Relaxed structures: Ag3TaSe2Te2

In Ag3TaSe2Te2, every Ag atom was replaced by Cu or Au. Each began in the structure of Ag3TaSe2Te2, and the atoms and the lattice relaxed within its symmetry.

Ag3TaSe2Te2 (Cmm2), relaxed in r2SCAN:
{"group": "Cmm2", "cell": {"a": 8.691, "b": 9.234, "c": 6.324}, "sites": [["Ag", "2a", 0, 0, 0.9967], ["Ag", "4c", 0.25, 0.25, 0.5059], ["Se", "4e", 0, 0.2157, 0.2747], ["Ta", "2a", 0, 0, 0.4999], ["Te", "4d", 0.2442, 0.5, 0.7443]]}

Cu3TaSe2Te2 (Cmm2), relaxed in r2SCAN:
{"group": "Cmm2", "cell": {"a": 8.141, "b": 8.349, "c": 5.797}, "sites": [["Cu", "2a", 0, 0, 0.007], ["Cu", "4c", 0.25, 0.25, 0.4964], ["Se", "4e", 0, 0.2383, 0.2586], ["Ta", "2a", 0, 0, 0.5017], ["Te", "4d", 0.2337, 0.5, 0.7639]]}

Au3TaSe2Te2 (Cmm2), relaxed in r2SCAN:
{"group": "Cmm2", "cell": {"a": 8.556, "b": 8.944, "c": 6.172}, "sites": [["Au", "2a", 0, 0, 0.9882], ["Au", "4c", 0.25, 0.25, 0.5088], ["Se", "4e", 0, 0.2242, 0.2668], ["Ta", "2a", 0, 0, 0.4999], ["Te", "4d", 0.2361, 0.5, 0.7536]]}

Au3TaSe2Te2 (Cmm2), held on the lattice of Ag3TaSe2Te2, relaxed in r2SCAN:
{"group": "Cmm2", "cell": {"a": 8.691, "b": 9.234, "c": 6.325}, "sites": [["Au", "2a", 0, 0, 0.9842], ["Au", "4c", 0.25, 0.25, 0.5125], ["Se", "4e", 0, 0.216, 0.2731], ["Ta", "2a", 0, 0, 0.4998], ["Te", "4d", 0.241, 0.5, 0.7456]]}

Au3TaSe2Te2 (Cmm2), held on the lattice of Ag3TaSe2Te2, relaxed in PBEsol:
{"group": "Cmm2", "cell": {"a": 8.512, "b": 9.042, "c": 6.2}, "sites": [["Au", "2a", 0, 0, 0.9926], ["Au", "4c", 0.25, 0.25, 0.5091], ["Se", "4e", 0, 0.2217, 0.268], ["Ta", "2a", 0, 0, 0.499], ["Te", "4d", 0.237, 0.5, 0.7503]]}
